Relaxed point defects in W (Im-3m)

Each is one defect in a periodic cell, named by the atoms that it adds and removes. Nearby atoms may have rearranged, and its site needn't be the most stable one. Unless it was free, the lattice is the bulk crystal's, which may come from another functional.

Pd in place of one W atom (PdW53), relaxed in r2SCAN:
54
Lattice="0 0 -9.5066 0 9.5066 0 9.5066 0 0" pbc="T T T"
W 3.145 0.003 -9.505
W 6.372 0.003 -9.505
W 0.004 3.143 -9.505
W 3.17 3.168 -9.505
W 6.345 3.169 -9.505
W 3.171 6.343 -9.505
W 6.345 6.343 -9.505
W 0.005 6.37 -9.505
W 1.607 1.605 -7.902
W 4.758 1.588 -7.919
W 7.908 1.605 -7.903
W 1.59 4.756 -7.919
W 4.758 4.756 -7.922
W 7.926 4.756 -7.92
W 1.607 7.906 -7.902
W 4.758 7.924 -7.919
W 7.908 7.907 -7.903
W 0.004 0.003 -6.365
W 3.171 0.003 -6.339
W 6.345 0.002 -6.339
W 0.004 3.169 -6.339
W 3.177 3.175 -6.333
W 6.34 3.175 -6.333
W 0.004 6.343 -6.339
W 3.177 6.338 -6.333
W 6.34 6.337 -6.333
W 1.59 1.588 -4.752
W 4.758 1.586 -4.752
W 7.926 1.588 -4.752
W 1.588 4.756 -4.751
W 4.758 4.756 -4.752
W 7.927 4.756 -4.751
W 1.59 7.924 -4.752
W 4.758 7.925 -4.752
W 7.926 7.924 -4.752
W 3.171 0.002 -3.164
W 6.345 0.003 -3.164
W 0.004 3.169 -3.164
W 3.177 3.175 -3.17
W 6.34 3.174 -3.17
W 0.004 6.343 -3.164
W 3.177 6.337 -3.17
W 6.34 6.338 -3.17
W 0.005 0.003 -3.138
W 1.607 1.605 -1.601
W 4.758 1.588 -1.584
W 7.908 1.605 -1.601
W 1.59 4.756 -1.584
W 4.758 4.756 -1.582
W 7.926 4.756 -1.584
W 1.607 7.906 -1.601
W 4.758 7.924 -1.584
W 7.908 7.907 -1.601
Pd 0.004 0.002 0
